Relaxed crystal structures

AgCu2PSe4 (I-42m), relaxed in HSE06:
{"group": "I-42m", "cell": {"a": 5.83, "c": 10.397}, "sites": [["Ag", "2a", 0, 0, 0], ["Cu", "4d", 0, 0.5, 0.25], ["P", "2b", 0, 0, 0.5], ["Se", "8i", 0.2182, 0.2182, 0.3716]]}
